Relaxed surfaces of TeWSb6Rb8Mo8O48 (C2)

Miller indices refer to the conventional cell with roughly a = 14.3 Å, b = 15.2 Å, c = 12.4 Å, beta = 126.0°. A slab's termination, or an adsorbate's site, needn't be the most stable one. Unless it was free, the lattice is the bulk crystal's, which may come from another functional.

A (11-1) slab (16 Mo, 96 O, 16 Rb, 12 Sb, 2 Te and 2 W atoms, net moment 2 μB), relaxed in r2SCAN with the first 75 atoms held:
144
Lattice="10.4922 0 0 -4.9081 11.2973 0 0 0 34.3931" pbc="T T F"
O 4.079 5.692 12.505
O 4.599 0.437 12.698
O 8.477 0.42 12.693
O -1.141 6.546 12.925
Rb 0.914 0.176 13.023
O 1.414 5.772 13.28
O 4.067 3.052 13.406
Mo 2.476 4.17 13.476
O 6.644 2.303 13.617
Mo 0.02 10.098 13.564
O -3.1 8.373 13.925
O 0.798 8.405 13.947
O 1.329 3.032 14.085
Rb 3.728 8.285 14.289
Sb 0.091 6.627 14.445
O 1.521 10.85 14.424
Sb 7.784 0.98 14.471
O 9.142 2.431 14.534
O -1.141 10.152 14.848
O -0.604 4.873 15.039
O 3.254 4.841 15.129
O 4.173 11.022 15.193
Rb 6.157 4.635 15.299
O -1.253 7.48 15.63
O -3.773 10.21 15.638
Mo -2.745 8.619 15.764
Mo -0.308 3.226 15.874
O 1.323 6.678 16.002
O 7.087 1.515 16.232
O 0.445 1.538 16.271
O 6.564 7.558 16.45
Rb 3.375 1.427 16.567
O 1.237 3.974 16.785
Te 2.526 5.41 16.813
O 3.799 6.849 16.826
Sb 5.324 11.037 16.781
O 9.022 3.304 17.151
O 4.55 9.317 17.242
O -2.035 9.292 17.392
O 3.756 4.155 17.602
Rb 0.96 9.082 17.658
O 6.34 3.322 17.937
O 8.912 0.629 17.961
Mo 7.411 1.757 18.074
Mo 4.907 7.663 18.203
O -3.859 11.111 18.257
O 1.812 5.977 18.515
O 5.755 5.968 18.578
O 6.23 0.685 18.748
Rb -1.833 5.884 18.93
O 6.485 8.513 19.034
Sb 5.037 4.227 19.117
W -2.737 9.839 19.16
O -1.381 11.279 19.209
O 3.775 7.812 19.498
O 8.15 2.449 19.674
O 4.3 2.47 19.671
Rb 0.607 2.21 19.94
O -1.418 8.652 19.899
O 3.662 5.082 20.253
O 1.098 7.758 20.287
Mo 2.182 6.214 20.408
Mo 4.617 0.82 20.52
O 6.272 4.309 20.635
O -3.312 10.362 20.828
O 0.491 10.42 20.85
O 1.017 5.125 21.075
Rb 3.375 10.313 21.24
O 6.11 1.561 21.407
Sb 7.46 2.996 21.456
O -1.663 4.437 21.519
Sb -0.224 8.676 21.471
O 3.449 0.86 21.797
O -0.939 6.902 21.99
O 2.939 6.885 21.985
O -1.667 6.415 7.565
O -0.796 2.085 8.038
O 3.743 3.02 7.969
Rb 6.718 2.67 8.402
O 6.785 8.193 8.571
O 3.976 8.905 8.645
Mo -2.626 6.774 8.908
O 1.715 4.549 9.108
O -4.376 10.758 9.12
Mo -0.017 1.245 9.302
O 8.385 0.062 9.387
O 1.711 1.856 9.442
O 6.931 5.372 9.385
W 2.964 3.388 9.465
Rb -1.343 10.816 9.815
Sb 5.488 9.07 9.908
O 4.227 4.794 9.98
O -1.567 7.274 10.336
O 4.972 7.258 10.425
Rb 1.79 6.99 10.477
O 4.093 2.199 10.641
O -0.628 1.745 10.839
O 6.669 1.344 10.988
Mo 2.909 11.115 11.055
Mo 5.26 5.609 11.243
O -3.468 9.141 11.184
O 1.642 9.942 11.298
O 4.429 9.863 11.32
O 6.083 3.966 11.644
O 2.269 3.887 11.742
Sb 5.311 2.217 12.145
Rb -1.616 3.948 12.079
O 6.818 6.387 12.089
Sb -2.383 7.827 12.142
O -1.029 9.269 12.244
O 8.712 1.759 22.261
Rb 5.824 6.514 22.512
O -1.594 9.482 22.601
O 0.828 0.824 22.731
Mo -0.552 5.225 22.823
Mo -3.142 10.53 22.777
O 0.946 8.737 23.05
O 0.165 3.488 23.169
O 6.651 3.64 23.208
O 6.182 9.369 23.177
Rb 3.045 3.536 23.376
O 0.933 5.996 23.637
Sb -0.595 1.786 23.84
Sb 2.274 7.465 23.769
O 3.505 8.96 23.904
O -1.706 5.324 24.089
O 9.043 0.107 24.217
Rb 5.813 0.16 24.357
O 3.589 6.142 24.538
O -2.431 10.854 24.535
Mo 7.145 3.669 25.011
O 8.784 2.825 25.107
O 0.786 1.88 25.245
Rb -1.256 7.86 25.265
Mo 4.211 9.917 25.514
O 3.512 1.846 25.559
O 1.736 7.588 25.689
O 6.122 2.539 25.757
O 6.829 5.143 25.835
Te 2.123 0.784 26.01
O 5.74 10.499 26.126
O 4.512 8.17 26.285
Sb 3.331 6.645 26.435
O 2.929 10.461 26.487

A (100) slab (16 Mo, 96 O, 16 Rb, 12 Sb, 2 Te and 2 W atoms, net moment 4 μB), relaxed in r2SCAN with the first 36 atoms held:
144
Lattice="12.3567 0 0 0 15.277 0 0 0 27.5947" pbc="T T F"
O 4.841 5.688 12.645
O 11.02 12.343 12.646
O 4.882 13.384 12.649
O 4.866 0.897 12.672
O 11.075 1.903 12.656
O 11.035 4.712 12.675
O 2.435 7.059 12.74
O 4.972 8.526 12.737
O 11.063 9.52 12.683
O 8.557 3.281 12.789
O 8.579 10.956 12.758
O 2.378 14.653 12.778
Rb 8.058 0.008 13.141
Rb 8.062 7.655 13.128
Rb 1.929 3.828 13.153
Rb 1.915 11.498 13.163
Sb 10.236 3.283 13.796
Sb 4.109 7.138 13.785
Sb 10.27 10.921 13.799
Sb 4.041 14.777 13.81
Rb 6.235 3.859 14.432
Rb 6.221 11.466 14.441
Rb 0.088 0.016 14.467
Rb 0.092 7.647 14.454
O 11.927 3.317 14.836
O 5.771 7.015 14.817
O 11.949 10.92 14.806
O 3.178 0.887 14.858
O 9.443 1.882 14.912
O 9.487 4.704 14.949
O 3.268 5.745 14.945
O 3.284 8.535 14.923
O 9.431 9.541 14.939
O 9.472 12.35 14.92
O 3.309 13.327 14.95
O 5.715 14.697 14.855
Sb 6.042 3.295 8.039
Sb 12.23 14.75 8.032
Rb 1.62 4.285 8.725
O 7.752 3.245 8.943
O 1.579 14.713 8.931
O 11.375 0.911 9.024
O 5.172 4.74 9.013
O 7.647 11.162 9.043
O 5.206 1.862 9.054
O 1.666 7.168 9.068
Rb 8.466 7.503 9.055
O 11.274 8.639 9.127
Rb 2.276 10.935 9.139
O 11.341 13.346 9.057
O 11.439 5.598 9.215
Rb 8.303 14.863 9.232
O 4.719 9.354 9.298
O 5.577 12.222 9.318
O 11.87 10.989 10.406
O 3.319 13.308 10.429
O 5.685 14.783 10.366
O 3.286 0.901 10.542
O 9.504 1.878 10.538
O 11.894 3.279 10.462
O 9.336 4.787 10.548
O 3.303 5.766 10.545
O 5.734 7.113 10.481
O 9.372 9.729 10.475
O 9.431 12.464 10.545
Mo 11.322 9.346 10.689
Mo 5.176 13.153 10.736
Mo 11.371 1.681 10.817
Mo 5.141 5.522 10.797
W 1.819 7.092 10.798
Sb 2.022 14.733 10.85
Sb 8.143 3.28 10.878
Mo 11.006 5.536 10.884
O 3.212 8.508 10.899
Te 8.13 11.104 10.918
Mo 4.942 1.654 10.96
Mo 4.986 9.394 11.024
Mo 11.183 13.115 10.979
O 0.651 0.852 11.177
O 6.821 1.848 11.202
O 6.76 4.659 11.186
O 0.619 8.505 11.201
O 6.85 9.649 11.177
O 0.673 13.312 11.176
O 4.441 3.277 11.297
O 0.636 5.769 11.274
O 10.529 7.186 11.28
O 10.695 14.747 11.331
O 4.42 10.974 11.48
O 6.919 12.444 11.498
O 3.73 3.335 16.114
O 1.231 4.806 16.097
O 9.812 7.108 16.264
O 3.709 10.915 16.298
O 7.514 13.408 16.321
O 9.977 14.824 16.315
O 7.531 0.867 16.394
O 1.3 2.011 16.418
O 7.477 5.673 16.419
O 7.499 8.49 16.418
O 1.328 9.487 16.393
O 1.39 12.297 16.408
Mo 3.164 1.756 16.571
Mo 9.324 5.476 16.616
Mo 3.208 9.293 16.635
O 4.938 0.87 16.695
Te 0.02 3.466 16.677
Sb 6.128 7.094 16.745
Sb 0.007 10.919 16.716
Mo 9.5 13.175 16.711
Mo 9.136 9.319 16.778
Mo 3.009 13.161 16.798
W 6.331 14.731 16.797
Mo 9.184 1.707 16.906
Mo 2.974 5.514 16.859
O 11.075 4.825 17.05
O 11.17 12.425 17.047
O 4.847 13.404 17.049
O 11.134 2.09 17.12
O 4.864 8.54 17.052
O 11.002 9.516 17.057
O 8.612 10.917 17.133
O 2.416 14.752 17.114
O 8.637 3.351 17.189
O 4.831 5.67 17.166
O 2.465 7.144 17.229
O 3.431 1.715 18.297
O 2.573 4.583 18.276
Rb 12.203 7.224 18.363
O 9.067 13.236 18.38
O 9.233 1.001 18.468
Rb 5.874 3.297 18.456
O 9.166 5.707 18.538
O 2.944 9.5 18.541
O 6.484 14.806 18.527
Rb 12.041 15.141 18.54
O 0.503 3.523 18.552
O 9.131 8.549 18.571
O 2.978 12.378 18.582
O 6.57 7.075 18.664
O 0.398 10.884 18.652
Rb 6.53 11.924 18.87
Sb 8.277 7.111 19.563
Sb 2.108 10.934 19.556

A (021) slab (16 Mo, 96 O, 16 Rb, 12 Sb, 2 Te and 2 W atoms), relaxed in r2SCAN with the first 44 atoms held:
144
Lattice="12.602 0 0 -0.0384 14.3858 0 0 0 28.2771" pbc="T T F"
Sb 5.983 3.568 12.204
Te 5.931 7.175 12.239
Sb 12.214 7.184 12.204
Sb 5.943 10.783 12.188
Sb 12.242 10.772 12.213
Sb 5.915 14.368 12.235
Sb 12.251 14.359 12.246
W 12.218 3.579 12.269
Mo 2.742 1.797 12.543
O 10.467 4.081 12.529
O 10.33 6.834 12.512
Mo 2.717 8.983 12.537
O 4.063 10.281 12.542
O 10.344 13.913 12.549
O 4.069 0.453 12.568
O 4.082 3.12 12.551
O 0.259 5.36 12.593
Mo 9.006 5.41 12.565
O 4.072 7.59 12.552
O 10.362 11.246 12.553
O 0.321 12.551 12.6
Mo 9.023 12.574 12.551
O 6.604 1.77 12.671
O 6.534 8.951 12.678
O 12.433 3.072 14.025
O 12.491 0.318 14.145
O 6.14 4.065 14.112
O 6.123 6.756 14.113
O 12.428 7.626 14.124
O 12.413 10.292 14.114
O 6.112 11.226 14.115
O 6.094 13.893 14.139
O 2.261 1.785 14.206
O 2.272 8.979 14.207
O 8.557 12.558 14.218
O 8.637 5.398 14.252
Rb 2.212 5.386 14.82
Rb 8.529 8.943 14.841
Rb 2.196 12.586 14.833
Rb 8.516 1.75 14.856
Mo 0.186 1.74 15.44
Mo 6.499 5.36 15.412
Mo 0.171 8.962 15.401
Mo 6.472 12.546 15.408
O 4.892 1.097 8
O 11.226 4.763 8.039
O 4.979 8.311 8.036
O 11.164 11.908 8.004
Rb 6.206 5.608 8.63
O 10.186 7.24 8.604
O 3.935 10.786 8.583
O 4.097 3.598 8.687
Rb 12.555 9.307 8.655
Rb 6.235 12.873 8.678
O 10.304 14.384 8.692
Rb 0.015 1.943 8.78
Mo 10.834 5.806 9.349
Mo 4.565 9.351 9.347
Mo 4.623 2.075 9.395
Mo 10.867 12.875 9.404
O 3.15 1.619 10.3
O 6.032 3.161 10.319
O 12.244 6.684 10.285
O 3.176 8.769 10.297
O 5.945 10.32 10.287
O 9.404 12.38 10.319
O 12.241 13.936 10.336
O 5.742 0.502 10.403
O 9.479 5.217 10.362
Rb 8.951 9.205 10.433
O 12.002 11.268 10.381
Rb 2.547 12.731 10.446
Rb 8.886 1.794 10.458
O 12.058 3.979 10.514
Rb 2.607 5.433 10.5
O 5.798 7.603 10.453
O 5.378 5.386 11.842
O 11.653 8.967 11.759
O 5.286 12.556 11.827
O 11.694 1.774 11.892
O 1.557 0.457 12.023
O 1.518 3.112 12.025
O 7.81 6.738 12.047
O 1.526 7.623 12.039
O 1.552 10.291 11.965
O 7.804 13.886 12.001
O 7.889 4.041 12.091
O 7.822 11.19 12.059
O 11.287 1.647 16.246
O 4.994 5.466 16.242
O 0.89 3.341 16.337
Rb 4.418 8.84 16.322
Rb 4.337 1.996 16.437
O 7.343 6.955 16.376
O 1.036 7.503 16.413
O 11.34 9.057 16.354
O 1.296 10.208 16.384
O 5.095 12.533 16.432
O 7.651 13.639 16.414
O 7.323 10.955 16.519
O 7.383 4.238 16.592
O 1.2 0.64 16.678
Rb 10.668 5.408 16.816
Rb 10.653 12.645 16.822
O 6.982 1.658 17.608
O 3.038 4.295 17.747
O 9.506 2.982 17.815
O 0.739 12.602 17.856
O 3.351 13.946 17.958
O 3.167 6.911 18.12
O 9.492 7.734 18.116
Sb 1.271 3.688 18.186
Sb 1.28 10.781 18.204
Sb 7.561 14.337 18.214
Sb 7.602 7.118 18.259
Sb 1.315 7.32 18.289
O 9.357 10.314 18.32
W 7.499 10.803 18.281
O 3.171 11.265 18.285
O 9.423 0.388 18.496
O 5.484 3.992 18.535
Te 1.237 0.147 18.573
Sb 7.517 3.518 18.554
O 11.953 0.514 18.697
O 12.031 3.239 18.695
Mo 4.369 5.416 18.71
O 0.702 5.494 18.65
O 5.716 6.729 18.728
O 7.122 8.978 18.655
O 12.023 10.413 18.726
Mo 10.643 1.979 18.8
O 12.072 7.731 18.788
O 5.803 11.256 18.789
O 8.117 12.474 18.799
Mo 4.32 12.733 18.835
O 1.896 2.049 18.941
Mo 10.697 9.014 18.874
O 8.207 5.482 18.961
O 1.84 9.071 18.985
O 5.859 13.894 18.988
O 3.821 5.289 20.288
O 10.14 2.213 20.38
O 3.753 12.858 20.406
O 10.325 8.985 20.498

A (010) slab (16 Mo, 96 O, 16 Rb, 12 Sb, 2 Te and 2 W atoms, net moment 2 μB), relaxed in r2SCAN with the first 56 atoms held:
144
Lattice="12.3174 0 0 -3.9558 11.7063 0 0 0 30.6852" pbc="T T F"
O 5.449 1.13 12.583
O 6.958 3.437 12.648
O 1.404 8.27 12.648
O 2.912 10.576 12.583
O 9.568 2.538 12.657
O -1.209 4.714 12.654
O 9.571 6.992 12.654
O -1.207 9.169 12.657
Mo 5.299 2.876 13.496
Mo 11.2 3.013 13.462
Mo -2.839 8.694 13.462
Mo 3.063 8.83 13.496
O 3.406 2.516 13.642
O 4.956 9.19 13.642
O 11.541 1.163 13.678
O 0.746 3.34 13.663
O 4.993 4.784 13.722
O 3.368 6.922 13.722
O 7.616 8.366 13.663
O -3.18 10.544 13.678
O 1.678 0.997 15.042
Sb 2.095 2.91 15.043
Sb 6.267 8.796 15.043
O 6.683 10.709 15.042
Sb 0 0 15.092
O 5.885 2.443 15.06
O 10.688 3.397 15.07
O 2.539 4.845 15.078
Te 4.181 5.853 15.097
O 5.823 6.861 15.078
O -2.326 8.31 15.07
O 2.476 9.263 15.06
Rb 8.339 0.678 15.62
Rb 8.172 5.166 15.589
Rb 0.189 6.54 15.589
Rb 0.022 11.029 15.62
O 11.54 1.14 16.498
O 3.426 2.569 16.465
O 0.777 3.307 16.472
O 4.985 4.763 16.472
O 3.377 6.943 16.472
O 7.585 8.399 16.472
O 4.935 9.137 16.465
O -3.178 10.566 16.498
Mo -0.863 2.857 17.28
Mo 5.055 2.997 17.279
Mo 3.307 8.709 17.279
Mo 9.224 8.849 17.28
O 9.586 2.57 17.449
O -1.224 9.136 17.449
O 5.369 1.16 17.475
O 6.903 3.323 17.506
O -1.197 4.709 17.542
O 9.558 6.997 17.542
O 1.458 8.383 17.506
O 2.993 10.547 17.475
Rb 2.866 1.009 8.267
Rb 7.844 5.772 8.318
Rb 0.518 5.934 8.318
Rb 5.495 10.697 8.267
O 4.232 3.316 8.379
O 4.13 8.391 8.379
O 0.351 2.889 8.513
O 8.011 8.818 8.513
O 11.133 0.806 9.481
O -2.771 10.901 9.481
O 5.47 5.443 9.621
O 2.892 6.264 9.621
O 9.572 2.794 9.726
O 6.993 3.248 9.7
O 1.369 8.458 9.7
O -1.21 8.912 9.726
Mo -0.813 2.496 9.756
Mo 5.191 3.734 9.763
O -1.277 4.597 9.844
O 9.638 7.109 9.844
Mo 3.171 7.973 9.763
Mo 9.175 9.21 9.756
O 5.314 1.112 9.874
O 3.048 10.594 9.874
W 6.159 0 10.956
O 7.779 1.088 11.197
Sb 8.235 2.979 11.219
O 8.615 4.912 11.206
Sb -1.978 5.853 11.212
O -0.254 6.795 11.206
Sb 0.127 8.727 11.219
O 0.582 10.618 11.197
O -0.063 2.504 11.344
O 4.395 3.474 11.329
O 3.966 8.233 11.329
O 8.425 9.202 11.344
Rb 2.275 0.579 11.946
Rb 1.989 5.051 11.93
Rb 6.372 6.655 11.93
Rb 6.087 11.127 11.946
O 7.838 0.992 18.798
O 8.759 4.807 18.812
O -0.398 6.9 18.812
O 0.523 10.714 18.798
Sb 6.159 0 18.912
O -0.313 2.515 18.879
Sb 8.266 2.895 18.897
O 4.501 3.388 18.854
W -1.978 5.853 18.925
O 3.86 8.319 18.854
Sb 0.096 8.811 18.897
O 8.675 9.191 18.879
Rb 1.868 5.112 19.301
Rb 6.493 6.594 19.301
Rb 2.267 0.657 19.546
Rb 6.094 11.049 19.546
O -1.232 4.747 20.222
O 9.593 6.959 20.222
O 5.334 1.139 20.293
O 9.625 2.57 20.273
O 6.956 3.262 20.287
O 1.406 8.444 20.287
O -1.263 9.136 20.273
O 3.028 10.567 20.293
Mo 5.336 2.816 21.13
Mo 3.026 8.89 21.13
Mo 11.185 3.073 21.203
O 5.19 4.818 21.179
O 3.171 6.888 21.179
Mo -2.823 8.633 21.203
O 3.439 2.815 21.347
O 4.923 8.891 21.347
O 11.574 1.202 21.377
O -3.212 10.505 21.377
O 0.713 3.474 21.474
O 7.649 8.232 21.474
O 1.71 0.945 22.302
O 6.651 10.761 22.302
Sb 4.181 5.853 22.409
Te 0 0 22.664
O 5.795 2.49 22.704
O 10.595 3.444 22.722
O -2.233 8.262 22.722
O 2.566 9.217 22.704
Sb 2.095 2.87 22.806
Sb 6.267 8.836 22.806
O 2.951 4.788 23.322
O 5.41 6.919 23.322
